Tetragonal RaAuSeF from first principles

RaAuSeF was modelled from RaAgSF (P4/nmm; itself a constructed crystal) by replacing Ag by Au, then replacing S by Se.

How was it computed?
The geometry is from r2SCAN (our DFT code, 540 eV cutoff) under symmetry constraints. Values from the hybrid HSE06 (our DFT code), PBEsol (VASP) and the machine-learned potential PET-MAD-S 1.6 follow a separate relaxation.

Computing times, on virtual CPUs of a shared AMD EPYC server
Method | k-points | One run
r2SCAN (our DFT code) | 6×6×3 | 48 s on 1 CPU
r2SCAN (VASP) | 6×6×3 | not given
PBEsol (VASP) | 6×6×3 | not given
mBJ (VASP) | 6×6×3 | not given
HSE06 (our DFT code) | 4×4×2 | 79 s on 2 CPUs
HSE12s (our DFT code) | 4×4×2 | 1.9 min on 2 CPUs
PET-MAD-S 1.6 | n/a | under 1 s on 1 CPU
One run is the wall time to compute the 8-atom cell from scratch, at fixed geometry with those k-points, plus any analysis of its bands, orbitals and charges, which differs between methods. Semilocal runs correct the energies, forces and stresses of HSE06 (our DFT code) and HSE12s (our DFT code) for a coarse k-mesh, and a single run's time leaves them out.

Spin-orbit coupling is left out of the properties listed below, though the crystal holds Ra. The HSE06 k-mesh is coarse, which can put its gap about 0.1 eV off.

Where are the atoms?
Tetragonal, P4/nmm (No. 129, origin choice 1), with a = 4.486 Å, c = 9.341 Å
F 2b (0, 0, 1/2)
Se 2c (0, 1/2, 0.174)
Au 2a (0, 0, 0)
Ra 2c (1/2, 0, 0.333)

Ra has 4 F at 2.73 Å.

What is known of its stability?
At 0 K, r2SCAN finds it unstable, with imaginary vibration at the zone centre (down to 65i cm⁻¹).

What does the calculation predict?
Property | r2SCAN | HSE06 | PBEsol | PET-MAD-S 1.6
Band gap (eV) | 0.60 | 1.08 | 0.21 | n/a
Formation energy (eV/atom) | −2.042 | −1.970 | −1.859 | n/a
Volume per atom (Å³) | 23.50 | 23.54 | 22.50 | 24.26
Harmonic-mean electron mass (m_e) | 0.213 | 0.227 | n/a | n/a
Harmonic-mean hole mass (m_e) | 0.49 | 0.53 | n/a | n/a
Highest TO phonon at Γ (cm⁻¹) | 247 | n/a | 245 | 241

In r2SCAN the gap is direct; the valence edge is mainly Se p and Au d. mBJ in the program VASP disagrees on the harmonic-mean hole mass, giving 0.80 m_e.